Relaxed surfaces of TiZr3Ta16N24 (C2/m)

Miller indices refer to the conventional cell with roughly a = 5.3 Å, b = 9.2 Å, c = 21.4 Å, beta = 109.5°. A slab's termination, or an adsorbate's site, needn't be the most stable one. Unless it was free, the lattice is the bulk crystal's, which may come from another functional.

A (11-4) slab (72 N, 48 Ta, 3 Ti and 9 Zr atoms), relaxed in r2SCAN with the first 48 atoms held:
132
Lattice="5.3722 0 0 -1.7344 23.6602 0 0 0 26.6487" pbc="T T F"
Zr 0.81 3.448 11.411
Zr 4.41 9.381 11.39
Zr 2.639 15.314 11.369
Ti 0.857 21.211 11.39
N 2.716 20.231 12.041
N 2.712 2.435 12.101
N 1.835 5.34 12.117
N 0.94 8.368 12.08
N 0.06 11.273 12.095
N -0.83 14.302 12.061
N 3.66 17.206 12.074
N 1.844 23.047 12.097
Ta 2.683 7.245 12.716
Ta 0.911 13.175 12.696
Ta 0.141 16.179 12.742
Ta -0.846 19.102 12.666
Ta 4.453 1.322 12.753
Ta 3.687 4.312 12.782
Ta 1.914 10.245 12.762
Ta 3.727 22.074 12.759
N 4.486 6.244 13.206
N 2.715 12.177 13.184
N 0.943 18.11 13.162
N 0.866 0.312 13.27
N -0.008 20.9 13.4
N -0.086 3.101 13.508
N 3.515 9.034 13.486
N 1.743 14.968 13.464
Ta 0.716 5.033 13.928
Ta 4.315 10.966 13.908
Ta 2.543 16.9 13.888
Ta 1.776 19.89 13.917
Ta 0.768 22.798 13.911
Ta 1.703 2.109 14.004
Ta -0.054 8.036 13.974
Ta 3.547 13.967 13.954
N 3.513 0.981 14.629
N 2.569 4.005 14.596
N 1.687 6.909 14.609
N 0.797 9.938 14.575
N -0.083 12.843 14.59
N -0.978 15.871 14.553
N 3.517 18.776 14.569
N 2.651 21.825 14.573
Ti 0 0 15.28
Zr 3.591 5.897 15.301
Zr 1.819 11.83 15.28
Zr 0.047 17.763 15.259
Zr 3.749 1.172 7.511
Zr 1.95 7.041 7.501
Ti 3.944 18.926 7.69
N 4.559 2.943 8.137
N 2.728 8.861 8.134
N 0.057 17.812 8.106
N -0.796 20.706 8.135
N 5.319 0.015 8.23
N 3.526 5.911 8.168
N 1.81 11.835 8.345
N 0.937 14.815 8.315
Ta 0.948 1.855 8.929
Ta -0.268 4.812 8.871
Ta 4.464 7.758 8.938
Ta 3.326 10.66 8.936
Ta 1.553 16.617 8.877
Ta -0.207 22.499 8.933
Ta 2.556 13.663 8.977
Ta 0.856 19.612 9.046
N 3.47 15.653 9.19
N 1.683 3.794 9.302
N -0.093 9.709 9.265
N 4.317 12.543 9.305
N 2.65 18.496 9.26
N 1.719 21.54 9.377
N 2.55 0.659 9.483
N 0.764 6.574 9.481
Ta -0.266 14.423 9.93
Ta 3.381 2.604 9.966
Ta 1.535 8.512 9.95
Ta 0.617 11.588 9.957
Ta -1.022 17.387 9.999
Ta 3.373 20.406 9.991
Ta 2.504 5.571 10.064
Ta 2.523 23.405 10.092
N 5.22 1.549 10.705
N 4.308 4.496 10.73
N 3.412 7.476 10.685
N 2.486 10.401 10.704
N 1.615 13.409 10.691
N 0.747 16.324 10.69
N -0.092 19.367 10.732
N -0.977 22.234 10.768
N 0.958 1.832 15.937
N 2.831 13.735 15.948
N 1.962 16.726 15.943
N 0.115 22.659 15.918
N 0.15 4.883 15.989
N 4.607 7.8 15.969
N 3.753 10.816 15.971
N 1.025 19.666 15.955
Ta 2 21.531 16.587
Ta 2.874 0.898 16.677
Ta 2.013 3.692 16.738
Ta 1.123 6.825 16.74
Ta 0.248 9.628 16.737
Ta -0.645 12.76 16.725
Ta 3.84 15.559 16.696
Ta 2.88 18.631 16.7
N 3.696 20.546 17.152
N 0.161 14.6 17.347
N 2.808 23.339 17.312
N 3.699 2.717 17.358
N 2.735 5.574 17.432
N 1.935 8.654 17.373
N 0.97 11.526 17.419
N -0.842 17.442 17.37
Ta 0.071 1.614 17.65
Ta 4.669 4.587 17.722
Ta 3.691 7.554 17.69
Ta 2.897 10.524 17.705
Ta 1.923 13.492 17.671
Ta 1.117 16.446 17.703
Ta -0.036 19.38 17.713
Ta -0.65 22.329 17.735
N 1.697 0.48 18.304
N 0.837 3.429 18.325
N -0.072 6.398 18.332
N 4.448 9.382 18.328
N 3.533 12.341 18.313
N 2.67 15.318 18.313
N 0.944 21.212 18.447
N 1.694 18.273 18.513
Zr 2.512 20.056 19.148

A (11-4) slab (72 N, 48 Ta, 3 Ti and 9 Zr atoms), relaxed in r2SCAN with the first 44 atoms held:
132
Lattice="5.3722 0 0 -1.7344 23.6602 0 0 0 26.0404" pbc="T T F"
N 3.532 5.919 11.429
N 2.652 8.824 11.444
N 1.762 11.853 11.41
N 0.88 14.757 11.423
N -0.065 17.782 11.39
N -0.937 20.598 11.446
N 3.569 23.646 11.45
N 4.427 2.892 11.466
Ta 3.503 10.726 12.045
Ta 1.746 16.653 12.015
Ta 0.906 1.863 12.131
Ta -0.098 4.796 12.065
Ta 4.506 7.796 12.111
Ta 2.732 13.73 12.092
Ta 0.947 19.625 12.108
Ta -0.062 22.533 12.102
N -0.066 9.728 12.533
N 3.535 15.661 12.511
N 1.706 3.795 12.555
N 1.723 21.523 12.619
N 2.583 18.451 12.749
N 0.734 6.586 12.835
N 4.335 12.519 12.813
N 2.506 0.652 12.857
Ta -0.238 14.451 13.238
Ta 3.308 2.584 13.277
Ta 2.538 5.588 13.323
Ta 1.535 8.518 13.257
Ta 0.766 11.518 13.303
Ta -1.004 17.441 13.266
Ta 3.359 20.349 13.26
Ta 2.56 23.321 13.353
N 5.16 1.557 13.945
N 3.388 7.49 13.924
N 2.508 10.395 13.939
N 1.614 13.422 13.902
N 0.737 16.328 13.918
N -0.129 19.376 13.922
N 4.279 4.461 13.958
N -1.002 22.192 13.978
Zr 4.41 9.381 14.629
Zr 2.639 15.314 14.608
Ti 0.857 21.211 14.629
Zr 0.81 3.448 14.65
N 1.717 0.496 7.738
N 0.792 3.444 7.719
N -0.055 6.422 7.717
N 4.393 9.374 7.7
N 3.544 12.359 7.696
N 2.62 15.321 7.702
N 1.764 18.273 7.74
N 0.828 21.181 7.765
Ta 0.573 8.243 8.328
Ta -0.226 11.203 8.336
Ta 4.173 14.182 8.313
Ta 2.351 2.316 8.351
Ta 1.549 5.268 8.358
Ta 3.374 17.141 8.38
Ta 2.4 20.067 8.39
Ta 1.577 23.005 8.383
N 4.278 1.306 8.647
N 2.507 7.232 8.628
N 0.734 13.173 8.607
N 3.304 4.178 8.674
N 1.53 10.108 8.652
N -0.246 16.038 8.665
N -1.064 19.059 8.729
N 3.344 21.931 8.693
Ta 0.529 0.077 9.326
Ta 4.994 3.208 9.314
Ta 4.133 5.992 9.302
Ta 3.217 9.139 9.293
Ta 2.357 11.927 9.279
Ta 1.447 15.059 9.287
Ta 0.578 17.836 9.341
Ta -0.362 20.957 9.356
N 3.32 13.872 10.04
N 1.493 2.019 10.08
N 0.65 5.03 10.083
N -0.279 7.942 10.057
N 4.243 10.962 10.06
N 2.507 16.933 10.098
N 1.601 19.753 10.12
N 0.68 22.772 10.111
Zr -0.103 12.858 10.749
Zr 3.438 1.002 10.792
Zr 1.669 6.927 10.77
Ti 3.502 18.76 10.781
N 2.676 2.411 15.322
N 0.934 8.348 15.321
N 0.028 11.276 15.343
N -0.851 14.266 15.295
N 3.608 17.208 15.316
N 2.698 20.196 15.256
N 1.803 23.047 15.293
N 1.786 5.354 15.362
Ta -0.799 19.016 15.928
Ta 4.456 1.358 15.992
Ta 2.731 7.195 15.977
Ta 0.951 13.15 15.955
Ta 3.726 22.023 16.035
Ta 3.622 4.299 16.094
Ta 1.889 10.233 16.08
Ta 0.08 16.158 16.06
N 2.682 12.181 16.543
N 0.909 18.106 16.538
N 4.451 6.252 16.575
N 0.009 20.88 16.643
N 0.812 0.288 16.692
N 3.546 9.028 16.745
N 1.765 14.959 16.715
N -0.067 3.094 16.778
Ta 0.853 22.815 16.991
Ta 0.682 5.041 17.128
Ta 4.318 10.989 17.102
Ta 3.714 13.959 17.137
Ta 2.51 16.907 17.09
Ta 1.934 19.924 17.091
Ta 1.886 2.116 17.174
Ta 0.116 8.066 17.154
N 1.68 6.894 17.84
N -0.079 12.838 17.839
N 3.511 18.751 17.792
N 3.415 0.951 17.911
N 2.444 3.956 17.924
N 0.7 9.887 17.905
N -1.105 15.81 17.884
N 2.527 21.731 17.877
Ti 3.177 23.513 18.327
Zr 3.25 5.738 18.548
Zr 1.491 11.691 18.524
Zr -0.297 17.588 18.508

A (001) slab (24 N, 16 Ta, 1 Ti and 3 Zr atoms), relaxed in r2SCAN with the first 24 atoms held:
44
Lattice="5.2768 0 0 2.6384 4.6796 0 0 0 35.0233" pbc="T T F"
Ta 3.118 1.505 12.429
Ta 5.757 3.175 12.429
N 4.092 0 13.533
N 1.37 1.678 13.719
N 4.009 3.001 13.719
Zr 2.267 0 14.944
Ta 4.903 1.379 14.944
Ta 2.265 3.301 14.944
N 3.161 1.681 16.169
N 5.8 2.998 16.169
N 0.443 0 16.353
Ta 1.432 1.513 17.462
Ta 4.071 3.167 17.462
N 2.422 0 18.566
N 4.979 1.679 18.751
N 2.34 3.001 18.751
Zr 0.598 0 19.976
Ta 3.236 1.378 19.976
Ta 5.874 3.301 19.976
N 1.493 1.679 21.201
N 4.132 3.001 21.201
N 4.05 0 21.387
Ta 5.04 1.513 22.491
Ta 2.401 3.167 22.491
Ta 4.801 1.548 7.912
N 3.017 4.678 8.707
N 3.072 1.505 8.784
N 5.705 3.07 8.765
Ta 1.424 1.49 9.934
Ta 3.839 3.268 9.935
Ti 6.511 4.463 9.876
N 4.794 1.686 11.188
N 2.177 3.089 11.221
N 4.845 4.669 11.245
N 3.357 4.667 23.624
N 3.284 1.627 23.701
N 5.958 2.967 23.78
Zr 4.188 0.055 25.023
Ta 1.623 1.316 25.024
Ta 4.071 3.184 25.043
N 5.1 1.635 26.219
N 2.405 3.041 26.249
N 5.036 4.624 26.387
Ta 5.953 3.083 27.145

A (11-3) slab (72 N, 48 Ta, 3 Ti and 9 Zr atoms), relaxed in r2SCAN with the first 57 atoms held:
132
Lattice="5.3722 0 0 0.8572 21.5652 0 0 0 28.9114" pbc="T T F"
N 2.901 6.382 11.768
N 2.697 14.464 11.826
Ta 5.323 18.581 11.868
N 1.915 1.038 12.109
Ta 4.642 5.17 12.209
N 2.024 9.237 12.308
Zr 4.599 13.343 12.322
N 1.802 17.449 12.336
Ta 4.557 21.516 12.435
N 1.055 4.083 12.535
Ta 3.876 8.105 12.776
N 1.129 12.222 12.818
N 0.925 20.304 12.876
Ta 2.691 2.813 12.953
Ta 2.871 11.002 13.241
N 5.475 6.784 13.272
N 4.575 1.736 13.43
N 5.622 15.076 13.357
Zr 2.828 19.183 13.371
N 4.675 9.929 13.542
Ta 1.892 5.719 13.581
Ta 2.103 13.945 13.827
N 4.731 18.062 13.869
N 3.702 4.496 13.992
Ta 0.905 8.608 14.033
N 3.704 12.623 14.321
Ta 1.1 16.839 14.291
N 3.849 20.916 14.406
Ti 0.189 3.414 14.456
N 2.758 7.477 14.505
Ta 5.507 11.554 14.621
N 2.904 15.769 14.591
N 2.048 2.332 14.919
Ta 5.702 19.785 14.878
N 1.876 10.331 15.042
Ta 4.504 14.448 15.084
Ta 3.858 1.109 15.33
N 1.932 18.464 15.369
N 1.175 5.092 15.482
Zr 3.78 9.21 15.54
N 0.275 0.044 15.639
N 0.986 13.316 15.555
Ta 3.736 17.391 15.671
Ta 3.059 4.015 15.958
N 5.682 8.089 16.036
N 5.478 16.171 16.094
Ta 2.732 20.288 16.135
N 4.696 2.745 16.377
Ta 2.051 6.876 16.477
N 4.805 10.944 16.576
Zr 2.008 15.05 16.59
N 4.583 19.156 16.604
Ta 1.108 1.658 16.703
N 3.835 5.79 16.803
Ta 1.284 9.812 17.044
N 2.849 0.445 17.144
N 3.91 13.929 17.085
N 0.299 4.638 7.633
Ta 1.987 3.578 8.205
N 4.731 7.593 8.185
N 3.66 2.315 8.29
Ta 0.848 6.336 8.565
N 3.786 10.468 8.714
N 2.751 5.244 8.823
Ta 5.307 1.288 9.01
Zr 5.704 17.515 9.126
N 1.909 8.154 9.247
Ta 5.359 9.278 9.16
N 2.929 13.401 9.226
N 1.61 0.213 9.272
Ta 4.509 4.102 9.276
N 1.945 16.32 9.577
Ta 3.536 6.872 9.721
Ta 4.522 12.144 9.656
N 0.997 2.935 9.787
N 0.919 11.034 9.807
Ti 2.717 1.67 10.128
Ta 3.535 15.123 10.061
N 1.121 19.159 10.081
N 5.42 5.819 10.295
Ta 2.622 9.951 10.275
N 5.467 14.037 10.287
N 4.553 0.579 10.651
Ta 1.75 12.709 10.744
Ta 2.887 17.991 10.664
N 4.472 8.64 10.787
N 4.56 16.76 11.047
Ta 1.924 20.807 10.971
N 3.769 3.391 11.221
Zr 1.057 7.518 11.306
N 3.615 11.6 11.319
N 3.72 19.847 11.339
Ta 0.921 15.673 11.371
Ta 0.272 2.296 11.685
Ta 5.478 4.531 17.23
Ta 5.681 12.73 17.527
N 2.89 8.549 17.574
N 2.964 16.78 17.636
Zr 5.556 20.858 17.61
N 1.982 3.439 17.691
Ta 4.684 7.591 17.943
N 2.045 11.639 17.88
N 2.123 19.746 18.139
Ta 3.723 10.402 18.249
Ta 4.81 15.648 18.163
N 1.196 6.25 18.259
N 0.318 0.994 18.614
N 1.122 14.341 18.605
Ta 3.895 18.446 18.561
Ti 3.032 5.155 18.782
N 5.492 9.236 18.835
Ta 3.077 13.272 18.866
N 5.653 17.452 18.928
N 4.75 3.884 19.123
Ta 3.052 21.5 19.186
N 4.664 12.074 19.337
Ta 1.864 16.175 19.344
Ta 1.239 2.701 19.628
N 4.138 6.611 19.638
N 4.699 20.212 19.641
Zr 0.901 10.886 19.791
Ta 0.438 5.533 19.897
N 3.639 14.97 19.898
Ta 1.28 19.064 19.865
N 2.998 1.567 20.085
Ta 4.895 0.49 20.35
N 2.865 17.867 20.371
N 2.084 4.5 20.611
Ta 3.76 3.237 20.7
Zr 4.463 16.614 20.83
N 1.864 20.789 20.751
N 5.445 2.188 21.281

A (023) slab (72 N, 48 Ta, 3 Ti and 9 Zr atoms), relaxed in r2SCAN with the first 55 atoms held:
132
Lattice="5.2768 0 0 -1.2778 24.4545 0 0 0 28.0571" pbc="T T F"
N 2.731 8.635 11.811
N 1.804 5.515 11.949
Ta 3.436 16.314 11.93
N 1.062 2.588 11.951
Ta -0.987 19.405 11.957
Ti 2.638 13.432 12.113
Ta 0.987 7.46 12.269
Ta 1.84 10.55 12.295
N 3.473 21.35 12.277
N -1.062 24.277 12.275
N 2.546 18.229 12.415
N 1.75 15.334 12.774
Ta 4.597 1.757 12.9
N 0.093 9.395 12.894
N 0.876 12.34 12.879
Ta 2.484 23.126 12.879
Zr 1.65 20.196 13.086
N 3.782 3.703 13.219
N 4.522 6.631 13.22
Ta 0 14.227 13.247
Ta 0.798 17.273 13.297
N 2.854 0.582 13.358
Ta 2.793 5.476 13.824
Ta 3.625 8.564 13.843
N 0.755 22.164 13.759
N 4.389 16.145 13.932
N -0.175 19.041 13.896
Zr 1.958 2.548 14.029
N 3.527 13.406 14.126
N 2.814 10.511 14.161
Ta -0.987 20.988 14.214
Ta -0.155 24.075 14.233
N 1.883 7.387 14.298
N 1.062 4.515 14.7
N 0.134 1.394 14.838
Ta 1.84 12.278 14.76
Ta 2.638 15.324 14.811
N 3.393 22.921 14.838
Zr 0.989 9.355 14.971
Ta 4.597 3.34 15.157
Ta 0.155 6.425 15.178
N 1.762 17.212 15.178
N 2.546 20.156 15.163
N 0.888 14.218 15.283
N 0.093 11.322 15.642
N 3.701 5.274 15.783
N 4.442 8.201 15.78
Ta 0.798 19.001 15.762
Ta 1.652 22.091 15.788
Ti 0 16.119 15.944
N 2.854 2.509 16.106
Ta 3.625 10.146 16.1
Ta 4.479 13.237 16.127
N 0.835 24.036 16.108
N -0.093 20.916 16.247
N 2.453 14.884 7.687
N 1.583 11.928 7.794
Ta 1.538 16.63 8.3
Ta 0.914 13.748 8.421
N 0.776 18.637 8.419
Ti 0.027 11.002 8.559
N -0.093 15.635 8.619
N 1.464 21.664 8.553
N 4.354 12.671 8.864
N 3.716 9.886 9.069
Ta 0.034 20.381 9.187
Ta 0.566 23.378 9.228
Zr 4.336 17.565 9.336
N 1.079 0.941 9.357
Ta 2.694 11.48 9.395
Ta 3.527 14.599 9.376
N 1.759 3.977 9.493
N -1.044 22.378 9.543
N 3.432 19.527 9.848
Ta 0.341 2.689 10.107
N 2.48 16.384 10.064
Ta 0.857 5.686 10.169
N 1.777 13.504 10.175
N 0.143 7.676 10.258
N 0.899 10.702 10.3
Ta 2.567 21.453 10.283
Zr 3.352 24.333 10.275
Ta 1.69 18.379 10.406
N 4.519 4.694 10.486
N 3.732 1.858 10.774
Ta 4.561 9.377 10.903
Ta -0.073 12.616 10.984
N 0.796 20.27 11.023
N 1.483 23.151 11.017
Ta 2.863 3.764 11.248
Zr 3.661 6.67 11.203
Ta 2.018 0.688 11.332
N -0.1 17.467 11.328
N 4.396 14.53 11.389
N 3.499 11.53 11.456
N -0.89 17.998 16.523
Ta 1.88 4.404 16.728
N 2.74 12.091 16.729
N 3.555 15.059 16.667
Ta 1.056 1.271 16.843
Zr -1.008 22.855 16.867
N 1.15 6.401 17.037
N 1.847 9.274 17.036
Ta 2.657 16.973 17.106
Ta 3.243 20.052 17.128
N 0.186 3.231 17.274
N 4.665 0.379 17.58
Ta 0.973 11.172 17.653
N 1.695 18.86 17.731
Zr 4.558 5.219 17.782
Ta 0.074 8.097 17.785
N 0.881 15.995 17.807
N 2.536 21.814 17.804
Ta 3.585 2.394 17.941
Ta 1.779 23.828 17.899
N 0.176 13.159 17.979
N 4.487 10.041 18.206
Ta -0.11 17.889 18.421
N 3.677 7.174 18.506
N 2.164 1.12 18.565
N 2.842 4.144 18.688
Zr 3.595 12.007 18.728
Ta 4.462 15.018 18.706
Ta 2.069 6.172 18.828
Ta 2.611 9.185 18.871
N 3.541 16.973 19.211
N 2.736 13.968 19.361
N 1.176 7.902 19.502
N 1.867 10.945 19.639
Ta 1.86 15.786 19.552
Ta 1.101 12.959 19.748
N 0.235 14.728 20.385
